Relaxed structures from a DFT study of these cases:
- a Ga dangling bond (backed by two As and one O) with added H near the interface of Al2O3 on Ga-terminated GaAs(001)
- a Ga dangling bond (backed by two As and one O) near the interface of Al2O3 on Ga-terminated GaAs(001)

They can include metastable forms and reference structures, such as a clean host or a free molecule. Learned potentials proposed many of the starting structures, and made any amorphous part.

A periodic cell (Al56As48Ga56H3O95, charge -1), relaxed in r2SCAN:
258
Lattice="11.3358 0 0 0 11.3358 0 -0.0466 0.1965 31.2178" pbc="T T T"
O 1.739 4.084 0.246
Ga 8.664 8.694 0.167
Ga 2.57 8.817 0.24
Ga 8.164 2.743 0.271
Ga 5.793 5.5 0.334
Ga 0.129 11.254 0.32
Ga 5.268 0.469 0.498
Ga 2.864 2.903 0.992
As 9.816 4.293 1.381
As 1.255 7.147 1.47
As 7.064 7.262 1.487
As 4.1 10.053 1.701
As 9.894 10.055 1.741
As 1.336 1.331 1.918
As 6.965 1.454 1.875
As 4.368 4.439 1.964
Ga 8.461 5.735 2.928
Ga 11.22 2.97 2.995
Ga 2.683 5.84 3.042
Ga 5.605 8.604 3.007
Ga 11.295 8.527 3.06
Ga 8.447 0.039 3.204
Ga 5.702 2.957 3.339
Ga 2.786 11.34 3.301
As 4.148 7.225 4.449
As 9.843 1.57 4.493
As 1.324 4.347 4.458
As 9.847 7.122 4.452
As 6.993 9.955 4.53
As 4.2 1.503 4.616
As 7.134 4.426 4.568
As 1.323 9.918 4.582
Ga 11.253 0.107 5.899
Ga 11.263 5.748 5.924
Ga 5.575 5.801 5.881
Ga 8.435 8.535 5.926
Ga 5.622 0.072 5.996
Ga 2.737 2.94 5.954
Ga 8.477 2.946 5.982
Ga 2.784 8.568 5.984
As 4.195 4.358 7.322
As 6.974 7.157 7.332
As 9.854 10.023 7.287
As 1.339 1.487 7.354
As 7.039 1.524 7.37
As 9.897 4.323 7.392
As 1.371 7.135 7.367
As 4.184 10 7.388
Ga 8.377 5.689 8.737
Ga -0.011 8.648 8.723
Ga 2.768 0.084 8.796
Ga 8.467 0.076 8.752
Ga 5.587 2.928 8.772
Ga 11.301 2.901 8.811
Ga 2.787 5.722 8.79
Ga 5.609 8.58 8.793
H 8.551 8.452 9.005
As 9.571 7.449 9.918
As 4.189 1.501 10.194
As 9.855 1.476 10.212
As 1.362 4.333 10.189
As 7.013 4.304 10.23
As 4.172 7.184 10.213
As 1.38 9.991 10.243
As 7.042 10.018 10.154
Ga 11.162 5.912 11.353
Ga 5.638 0.081 11.567
Ga 11.284 0.084 11.649
Ga 2.746 2.911 11.564
Ga 5.607 5.784 11.616
Ga 8.426 2.864 11.664
Ga 2.77 8.562 11.72
Ga 8.386 8.649 11.68
As 9.941 4.342 12.884
As 4.147 4.336 12.955
As 1.297 7.077 13.03
As 4.265 10.033 13.046
As 6.989 1.442 13.102
As 1.375 1.527 13.053
As 6.978 7.231 13.078
As 9.891 9.974 13.084
Ga 8.511 5.727 14.232
Ga 2.885 0.156 14.428
Ga 5.494 2.94 14.396
Ga 11.256 2.985 14.419
Ga 2.762 5.698 14.432
Ga 0.005 8.561 14.49
Ga 8.436 11.316 14.507
Ga 5.54 8.6 14.608
As 6.999 4.431 15.577
As 9.874 1.487 15.811
As 9.837 7.035 15.819
As 1.589 9.964 15.783
As 1.351 4.301 15.95
As 4.01 7.155 15.903
As 4.119 1.644 15.987
As 7.089 9.947 16.094
Ga 8.22 2.881 16.889
Ga 0.222 0.183 16.972
Ga 5.637 5.798 17.051
Ga 5.807 0.39 17.215
Ga 0.161 5.967 17.31
Ga 8.219 8.013 17.339
Ga 2.375 2.719 17.592
Ga 2.668 8.543 17.642
O 6.982 1.777 17.897
O 0.918 7.664 17.904
O 6.679 7.146 17.96
H 5.051 4.736 18.066
O 1.284 1.236 18.194
O 11.163 10.405 18.434
O 8.701 3.689 18.46
O 4.319 8.389 18.652
O 4.788 11.213 18.69
Al 11.125 8.696 18.805
O 11.254 5.083 18.927
O 9.445 7.999 18.864
O 2.819 3.882 19.003
O 2.307 9.98 19.229
Al 7.548 2.435 19.5
Al 5.832 7.622 19.537
Al 1.119 11.292 19.551
Al 10.029 3.874 19.675
Al 3.997 9.745 19.782
Al 5.219 0.776 20.098
O 6.395 3.777 20.094
Al 4.394 4.041 20.067
Al 1.389 4.747 20.111
O 4.941 6.068 20.228
O 6.928 0.747 20.324
O 9.133 2.309 20.32
O 1.894 6.592 20.28
O 0.34 3.166 20.352
O 7.356 6.914 20.409
O 6.085 9.298 20.454
Al 8.897 7.688 20.577
O -0.006 8.594 20.59
O 4.361 2.221 20.681
Al 7.238 5.204 20.809
O 10.906 11.285 20.779
O 9.053 4.913 20.864
O 1.864 0.884 21.008
Al 3.478 6.693 21.035
O 8.751 9.367 21.118
O 3.825 8.448 21.169
Al 7.344 10.498 21.204
O 4.29 11.008 21.187
O 3.105 4.653 21.271
Al 9.746 1.127 21.359
Al 0.591 7.071 21.407
Al 10.421 9.799 21.586
Al 0.907 2.21 21.67
O 0.326 5.29 21.659
Al 3.401 1.178 21.815
O 9.9 7.135 22.053
O 8.576 0.245 22.233
Al 5.028 9.282 22.233
Al 10.005 5.262 22.392
O 6.769 5.212 22.531
O 10.779 1.844 22.628
O 2.169 2.75 22.821
O 6.479 10.331 22.847
O 3.552 6.55 22.914
Al 2.987 4.487 23.028
O 1.063 7.684 23.019
O 6.04 7.875 23.034
O 6.683 2.115 23.262
O 9.033 3.855 23.319
Al 5.397 6.188 23.321
O 10.759 9.691 23.324
O 3.993 0.856 23.46
Al 7.242 3.799 23.509
O 4.636 4.369 23.62
O 3.734 9.409 23.606
Al 7.663 0.349 23.756
Al 10.658 7.62 23.823
Al 2.66 7.92 23.79
Al 9.851 2.457 24.006
O 10.645 5.825 24.029
Al 7.138 8.866 24.083
O 1.497 0.694 24.281
Al 5.343 1.627 24.273
Al 0.385 10.675 24.471
Al 3.086 10.897 24.459
Al 1.547 2.578 24.611
O 2.035 4.448 24.56
O 8.249 10.193 24.573
O 8.776 7.81 24.68
O 8.767 1.395 24.843
O 11.166 3.085 24.967
O 1.765 9.694 25.017
O 5.303 6.286 25.077
O 6.423 0.501 25.21
O 6.824 4.214 25.158
Al 5.013 4.456 25.407
Al 10.876 4.805 25.402
O 4.688 2.648 25.524
O 2.334 7.187 25.471
Al 9.485 9.384 25.504
O 11.023 8.17 25.571
O 6.115 8.959 25.622
O 10.612 10.78 25.824
O 3.987 11.395 25.943
Al 2.25 5.465 26.019
Al 1.337 8.465 26.23
O 9.395 5.129 26.33
Al 5.857 7.336 26.339
Al 7.797 1.15 26.42
O 2.035 2.309 26.375
Al 5.651 10.527 26.375
Al 8.965 7.099 26.499
Al 3.709 1.731 26.608
O 3.76 4.865 26.646
Al 7.609 4.569 26.717
O 0.631 5.235 26.74
O 7.342 6.506 26.818
O 7.924 2.781 27.041
O 8.875 8.911 27.096
O 4.617 7.235 27.584
Al 10.544 11.09 27.553
O 6.691 11.489 27.61
O 9.084 0.689 27.8
Al 0.866 2.301 27.771
O 6.051 4.527 27.796
O 2.089 9.016 27.753
O 4.83 9.838 27.851
O 0.706 0.556 28.016
O 10.676 3.162 27.989
O 9.95 6.918 27.992
Al 10.403 5.176 28.1
O 4.354 1.677 28.224
Al 4.51 5.54 28.263
Al 9.017 2.65 28.43
Al 3.745 8.535 28.391
O 11.01 9.698 28.506
O 8.626 4.516 28.742
Al 9.655 8.549 28.766
Al 4.824 11.31 28.782
Al 1.424 10.351 28.921
O 1.865 2.842 29.116
O 3.025 5.394 29.106
Al 7.692 11.454 29.222
Al 6.949 4.857 29.292
O 3.019 11.293 29.293
Al 3.137 1.721 29.54
O 0.099 5.344 29.581
O 5.679 6.029 29.733
O 8.425 9.841 29.709
Al 1.714 4.58 29.792
O 8.284 1.845 29.876
O 3.511 8.483 30.068
O 6.01 11.446 30.085
H 10.779 0.952 30.393
O 9.781 7.723 30.464
O 1.17 10.139 30.702
O 6.901 4.218 30.922
O 3.945 1.973 31.057
Ga 10.855 6.259 31.143

A periodic cell (Al56As48Ga56H3O95, charge -1), relaxed in r2SCAN:
258
Lattice="11.3358 0 0 0 11.3358 0 -0.0466 0.1965 31.2178" pbc="T T T"
O 1.738 4.09 0.245
Ga 8.659 8.696 0.168
Ga 2.568 8.819 0.241
Ga 8.161 2.742 0.272
Ga 5.788 5.499 0.338
Ga 0.126 11.255 0.321
Ga 5.265 0.468 0.497
Ga 2.858 2.907 0.992
As 9.814 4.288 1.382
As 1.256 7.147 1.47
As 7.059 7.264 1.489
As 4.103 10.052 1.702
As 9.889 10.056 1.742
As 1.333 1.333 1.917
As 6.963 1.449 1.875
As 4.365 4.439 1.968
Ga 8.459 5.734 2.923
Ga 11.214 2.963 3.002
Ga 2.686 5.843 3.049
Ga 5.604 8.603 3.016
Ga 11.293 8.527 3.054
Ga 8.444 0.038 3.211
Ga 5.696 2.949 3.336
Ga 2.79 11.344 3.296
As 9.847 7.118 4.443
As 9.841 1.561 4.509
As 1.323 4.345 4.455
As 4.154 7.224 4.465
As 6.995 9.951 4.541
As 4.199 1.5 4.624
As 7.132 4.417 4.556
As 1.329 9.918 4.567
Ga 11.266 0.088 5.901
Ga 11.263 5.745 5.917
Ga 5.592 5.787 5.885
Ga 8.443 8.526 5.928
Ga 5.622 0.068 6.007
Ga 2.731 2.943 5.956
Ga 8.467 2.951 5.984
Ga 2.774 8.575 5.984
As 4.183 4.369 7.324
As 6.993 7.143 7.337
As 9.87 10.001 7.293
As 1.324 1.497 7.355
As 7.02 1.544 7.377
As 9.876 4.346 7.387
As 1.346 7.152 7.362
As 4.156 10.017 7.395
Ga 8.502 0.131 8.714
Ga 2.751 0.117 8.81
Ga 5.553 2.938 8.788
Ga 11.264 2.914 8.798
Ga 8.411 5.746 8.78
Ga 2.772 5.755 8.776
Ga 5.548 8.544 8.754
Ga 11.266 8.61 8.767
H 8.3 8.706 9.015
As 7.295 9.757 9.934
As 4.19 1.496 10.215
As 9.844 1.501 10.227
As 1.363 4.33 10.166
As 7.004 4.326 10.22
As 4.145 7.19 10.227
As 9.829 7.189 10.154
As 1.354 10.001 10.232
Ga 5.777 11.294 11.406
Ga 11.282 5.775 11.517
Ga 2.746 2.91 11.563
Ga 5.6 5.79 11.617
Ga 11.276 0.091 11.651
Ga 8.376 2.859 11.666
Ga 2.773 8.611 11.719
Ga 8.476 8.562 11.686
As 9.891 4.323 12.92
As 4.139 4.341 12.955
As 4.288 10.075 13.016
As 6.944 1.422 13.084
As 1.369 1.534 13.053
As 1.312 7.121 13.052
As 6.964 7.245 13.076
As 9.879 9.99 13.09
Ga 8.477 5.751 14.253
Ga 2.89 0.156 14.417
Ga 5.491 2.935 14.39
Ga 11.26 2.982 14.432
Ga 2.763 5.697 14.439
Ga 11.313 8.59 14.511
Ga 8.406 11.342 14.495
Ga 5.511 8.629 14.591
As 6.978 4.438 15.586
As 9.86 1.494 15.808
As 9.824 7.047 15.826
As 1.584 9.978 15.785
As 3.997 7.173 15.899
As 4.107 1.65 15.987
As 1.345 4.312 15.955
As 7.073 9.958 16.088
Ga 8.207 2.89 16.889
Ga 0.212 0.195 16.972
Ga 5.62 5.814 17.051
Ga 5.796 0.397 17.215
Ga 0.151 5.977 17.314
Ga 8.201 8.032 17.339
Ga 2.372 2.722 17.594
Ga 2.653 8.558 17.648
O 6.973 1.783 17.898
O 0.904 7.674 17.906
O 6.665 7.16 17.961
H 5.034 4.754 18.069
O 1.274 1.245 18.196
O 11.152 10.414 18.433
O 8.692 3.694 18.46
O 4.306 8.395 18.654
O 4.777 11.22 18.692
Al 11.11 8.706 18.806
O 11.244 5.09 18.928
O 9.43 8.011 18.864
O 2.81 3.888 19.004
O 2.297 9.987 19.23
Al 7.538 2.441 19.5
Al 5.821 7.628 19.539
Al 1.108 11.3 19.552
Al 10.02 3.88 19.676
Al 3.989 9.753 19.784
Al 5.208 0.783 20.1
O 6.385 3.784 20.093
Al 4.383 4.049 20.068
Al 1.38 4.753 20.112
O 4.93 6.074 20.232
O 6.918 0.754 20.325
O 9.123 2.315 20.322
O 1.883 6.6 20.28
O 0.33 3.173 20.353
O 7.346 6.919 20.409
O 6.073 9.305 20.455
Al 8.886 7.694 20.578
O -0.019 8.6 20.59
O 4.351 2.229 20.683
Al 7.229 5.209 20.809
O 10.896 11.29 20.779
O 9.044 4.919 20.865
O 1.854 0.891 21.008
Al 3.467 6.701 21.036
O 8.739 9.372 21.121
O 3.814 8.455 21.171
Al 7.333 10.505 21.206
O 4.28 11.015 21.188
O 3.092 4.659 21.272
Al 9.737 1.134 21.359
Al 0.58 7.078 21.407
Al 10.409 9.806 21.589
Al 0.898 2.217 21.67
O 0.316 5.296 21.659
Al 3.391 1.186 21.817
O 9.89 7.141 22.054
O 8.567 0.25 22.234
Al 5.018 9.288 22.236
Al 9.996 5.267 22.392
O 6.761 5.217 22.531
O 10.77 1.849 22.628
O 2.161 2.754 22.821
O 6.47 10.337 22.848
O 3.542 6.555 22.915
Al 2.977 4.493 23.028
O 1.053 7.69 23.019
O 6.031 7.881 23.033
O 6.675 2.119 23.262
O 9.025 3.86 23.319
Al 5.389 6.194 23.32
O 10.75 9.696 23.326
O 3.984 0.861 23.461
Al 7.234 3.804 23.509
O 4.627 4.374 23.619
O 3.726 9.414 23.608
Al 7.655 0.354 23.757
Al 10.648 7.625 23.824
Al 2.651 7.925 23.791
Al 9.842 2.462 24.007
O 10.636 5.83 24.03
Al 7.131 8.871 24.083
O 1.489 0.698 24.283
Al 5.335 1.631 24.273
Al 0.376 10.679 24.472
Al 3.077 10.902 24.46
Al 1.54 2.582 24.612
O 2.026 4.452 24.561
O 8.241 10.197 24.574
O 8.768 7.815 24.681
O 8.76 1.4 24.843
O 11.158 3.089 24.967
O 1.756 9.698 25.019
O 5.297 6.29 25.076
O 6.415 0.506 25.21
O 6.816 4.217 25.158
Al 5.005 4.46 25.405
Al 10.87 4.81 25.402
O 4.68 2.653 25.523
O 2.325 7.191 25.472
Al 9.476 9.388 25.505
O 11.014 8.174 25.572
O 6.107 8.963 25.622
O 10.604 10.784 25.826
O 3.98 11.399 25.944
Al 2.244 5.469 26.021
Al 1.329 8.469 26.231
O 9.388 5.132 26.331
Al 5.851 7.34 26.339
Al 7.79 1.153 26.42
O 2.029 2.313 26.375
Al 5.644 10.53 26.374
Al 8.959 7.102 26.5
Al 3.702 1.735 26.608
O 3.754 4.869 26.645
Al 7.602 4.572 26.717
O 0.624 5.239 26.741
O 7.335 6.509 26.817
O 7.919 2.784 27.041
O 8.868 8.914 27.097
O 4.612 7.238 27.584
Al 10.538 11.093 27.555
O 6.684 11.492 27.609
O 9.077 0.691 27.801
Al 0.86 2.304 27.772
O 6.045 4.53 27.797
O 2.083 9.019 27.754
O 4.823 9.841 27.85
O 0.701 0.559 28.018
O 10.67 3.164 27.99
O 9.943 6.921 27.993
Al 10.397 5.178 28.1
O 4.348 1.681 28.224
Al 4.504 5.543 28.263
Al 9.01 2.654 28.432
Al 3.74 8.538 28.391
O 11.005 9.701 28.507
O 8.62 4.518 28.743
Al 9.65 8.551 28.768
Al 4.819 11.313 28.78
Al 1.419 10.353 28.922
O 1.86 2.845 29.117
O 3.015 5.402 29.099
Al 7.688 11.455 29.221
Al 6.943 4.857 29.294
O 3.014 11.296 29.293
Al 3.132 1.724 29.541
O 0.093 5.346 29.582
O 5.671 6.028 29.736
O 8.421 9.842 29.71
Al 1.709 4.584 29.791
O 8.279 1.847 29.876
O 3.51 8.487 30.068
O 6.005 11.448 30.083
H 10.773 0.951 30.394
O 9.777 7.725 30.467
O 1.168 10.14 30.704
O 6.897 4.218 30.925
O 3.941 1.974 31.059
Ga 10.852 6.259 31.145

A periodic cell (Al56As48Ga56H3O95, net moment 1 μB), relaxed in r2SCAN:
258
Lattice="11.3358 0 0 0 11.3358 0 -0.0466 0.1965 31.2178" pbc="T T T"
Ga 8.668 8.694 0.162
Ga 2.576 8.817 0.235
Ga 8.165 2.739 0.265
O 1.732 4.081 0.255
Ga 5.795 5.5 0.327
Ga 0.135 11.252 0.315
Ga 5.27 0.467 0.493
Ga 2.866 2.9 0.987
As 9.819 4.289 1.379
As 1.26 7.147 1.469
As 7.069 7.26 1.485
As 4.107 10.05 1.703
As 9.899 10.053 1.738
As 1.341 1.328 1.916
As 6.968 1.452 1.876
As 4.372 4.438 1.957
Ga 8.464 5.732 2.916
Ga 11.225 2.966 2.983
Ga 2.691 5.838 3.031
Ga 5.616 8.601 3
Ga 11.301 8.528 3.051
Ga 8.452 0.034 3.195
Ga 5.705 2.958 3.33
Ga 2.791 11.34 3.295
As 1.331 4.343 4.449
As 9.854 7.118 4.444
As 4.16 7.223 4.446
As 9.849 1.563 4.49
As 7.005 9.948 4.534
As 4.208 1.5 4.613
As 7.138 4.425 4.566
As 1.329 9.918 4.581
Ga 11.262 0.106 5.892
Ga 2.742 2.94 5.937
Ga 11.272 5.744 5.903
Ga 5.581 5.798 5.873
Ga 8.451 8.524 5.918
Ga 5.631 0.068 5.984
Ga 8.477 2.936 5.967
Ga 2.799 8.573 5.97
As 1.347 1.488 7.347
As 4.2 4.355 7.316
As 1.379 7.137 7.346
As 6.993 7.144 7.341
As 9.874 10.007 7.297
As 7.05 1.51 7.367
As 9.899 4.321 7.371
As 4.202 9.995 7.386
Ga 8.389 5.665 8.736
Ga 0.019 8.638 8.723
Ga 2.778 0.084 8.78
Ga 8.47 0.065 8.755
Ga 5.594 2.923 8.757
Ga 11.282 2.892 8.786
Ga 2.803 5.748 8.765
Ga 5.624 8.583 8.796
H 8.718 8.298 9.108
As 9.673 7.35 10.01
As 1.371 4.332 10.144
As 4.185 1.511 10.182
As 9.857 1.474 10.207
As 7.003 4.306 10.223
As 4.181 7.189 10.207
As 1.382 10.009 10.235
As 7.032 10.036 10.187
Ga 11.294 5.779 11.519
Ga 5.621 0.102 11.587
Ga 2.746 2.918 11.57
Ga 8.408 2.852 11.636
Ga 5.604 5.787 11.616
Ga 11.286 0.094 11.65
Ga 2.785 8.588 11.69
Ga 8.387 8.652 11.688
As 9.895 4.323 12.907
As 4.143 4.345 12.952
As 1.321 7.13 13.047
As 4.258 10.041 13.048
As 1.373 1.537 13.05
As 6.986 1.455 13.105
As 6.967 7.242 13.071
As 9.886 9.989 13.078
Ga 8.49 5.753 14.245
Ga 2.88 0.166 14.434
Ga 5.485 2.948 14.401
Ga 11.268 2.989 14.433
Ga 2.772 5.699 14.445
Ga 11.313 8.586 14.51
Ga 8.427 11.323 14.511
Ga 5.533 8.611 14.614
As 6.989 4.441 15.575
As 9.868 1.498 15.806
As 9.831 7.042 15.823
As 1.583 9.973 15.781
As 3.993 7.182 15.906
As 4.116 1.649 15.988
As 1.352 4.315 15.953
As 7.082 9.955 16.095
Ga 8.216 2.898 16.889
Ga 0.219 0.194 16.973
Ga 5.62 5.812 17.046
Ga 5.807 0.401 17.224
Ga 0.16 5.979 17.32
Ga 8.206 8.018 17.346
Ga 2.375 2.723 17.602
Ga 2.645 8.579 17.683
O 6.986 1.785 17.886
O 0.9 7.682 17.901
H 5.035 4.742 18.042
O 6.665 7.153 17.952
O 1.284 1.24 18.188
O 11.161 10.411 18.427
O 8.699 3.703 18.453
O 4.314 8.399 18.643
O 4.782 11.233 18.691
Al 11.103 8.705 18.811
O 11.251 5.089 18.924
O 9.427 8.005 18.862
O 2.822 3.889 18.997
O 2.312 9.983 19.219
Al 7.541 2.436 19.5
Al 5.819 7.622 19.539
Al 1.114 11.294 19.556
Al 10.027 3.878 19.674
Al 4.014 9.754 19.787
Al 5.207 0.791 20.109
O 6.387 3.782 20.083
Al 4.386 4.05 20.077
Al 1.384 4.755 20.12
O 4.92 6.063 20.217
O 6.919 0.758 20.317
O 9.131 2.31 20.307
O 0.339 3.171 20.345
O 1.882 6.604 20.278
O 7.342 6.913 20.403
O 6.074 9.309 20.436
Al 8.882 7.689 20.583
O -0.019 8.601 20.589
O 4.351 2.235 20.692
Al 7.235 5.201 20.807
O 10.898 11.285 20.772
O 9.048 4.915 20.86
O 1.858 0.887 21.001
Al 3.466 6.699 21.037
O 8.738 9.369 21.115
O 3.83 8.45 21.163
Al 7.333 10.504 21.201
O 4.28 11.018 21.186
O 3.083 4.658 21.269
Al 9.74 1.131 21.353
Al 0.578 7.077 21.409
Al 10.406 9.805 21.591
Al 0.9 2.213 21.666
O 0.316 5.294 21.654
Al 3.387 1.19 21.826
O 9.891 7.136 22.051
O 8.569 0.247 22.226
Al 5.021 9.281 22.245
Al 9.997 5.262 22.393
O 6.762 5.21 22.525
O 10.772 1.848 22.62
O 2.17 2.742 22.815
O 6.471 10.332 22.841
O 3.545 6.553 22.911
Al 2.98 4.486 23.028
O 1.054 7.685 23.019
O 6.038 7.875 23.029
O 6.677 2.111 23.259
O 9.026 3.855 23.314
Al 5.392 6.188 23.321
O 10.754 9.693 23.325
O 3.988 0.851 23.463
Al 7.235 3.797 23.506
O 4.63 4.371 23.614
O 3.727 9.406 23.607
Al 7.66 0.348 23.755
Al 10.651 7.62 23.828
Al 2.65 7.919 23.795
Al 9.846 2.457 24.004
O 10.64 5.824 24.028
Al 7.139 8.86 24.084
O 1.492 0.691 24.281
Al 5.339 1.621 24.274
Al 0.38 10.672 24.474
Al 3.081 10.894 24.463
Al 1.544 2.573 24.613
O 2.031 4.443 24.558
O 8.247 10.19 24.567
O 8.773 7.808 24.68
O 8.763 1.394 24.841
O 11.162 3.083 24.963
O 1.761 9.69 25.02
O 5.298 6.284 25.076
O 6.422 0.498 25.21
O 6.817 4.211 25.154
Al 5.006 4.454 25.403
Al 10.873 4.803 25.401
O 4.683 2.647 25.519
O 2.327 7.183 25.472
Al 9.479 9.384 25.506
O 11.018 8.17 25.573
O 6.113 8.955 25.619
O 10.607 10.779 25.826
O 3.986 11.392 25.945
Al 2.247 5.46 26.018
Al 1.333 8.462 26.235
O 9.392 5.126 26.331
Al 5.854 7.333 26.339
Al 7.794 1.15 26.42
O 2.033 2.306 26.376
Al 5.649 10.522 26.373
Al 8.963 7.095 26.5
Al 3.708 1.73 26.607
O 3.757 4.862 26.648
Al 7.604 4.567 26.711
O 0.628 5.232 26.74
O 7.339 6.502 26.815
O 7.926 2.781 27.042
O 8.871 8.908 27.097
O 4.614 7.229 27.585
Al 10.543 11.088 27.555
O 6.684 11.49 27.613
O 9.079 0.684 27.804
Al 0.867 2.298 27.774
O 6.054 4.524 27.799
O 2.09 9.012 27.757
O 4.833 9.833 27.851
O 0.706 0.553 28.02
O 10.679 3.159 27.99
O 9.949 6.914 27.993
Al 10.406 5.172 28.099
O 4.356 1.678 28.222
Al 4.514 5.534 28.263
Al 9.018 2.652 28.431
Al 3.748 8.532 28.392
O 11.011 9.696 28.507
O 8.635 4.512 28.752
Al 9.658 8.545 28.763
Al 4.835 11.311 28.774
Al 1.427 10.35 28.918
O 1.864 2.835 29.123
O 3.044 5.375 29.126
Al 7.696 11.452 29.219
Al 6.957 4.857 29.291
O 3.026 11.288 29.293
Al 3.14 1.716 29.538
O 0.106 5.344 29.581
O 5.693 6.037 29.731
O 8.428 9.838 29.712
Al 1.718 4.572 29.798
O 8.289 1.844 29.879
O 3.519 8.474 30.072
O 6.014 11.446 30.086
H 10.781 0.957 30.397
O 9.785 7.721 30.467
O 1.175 10.137 30.703
O 6.903 4.217 30.924
O 3.946 1.969 31.059
Ga 10.859 6.257 31.136
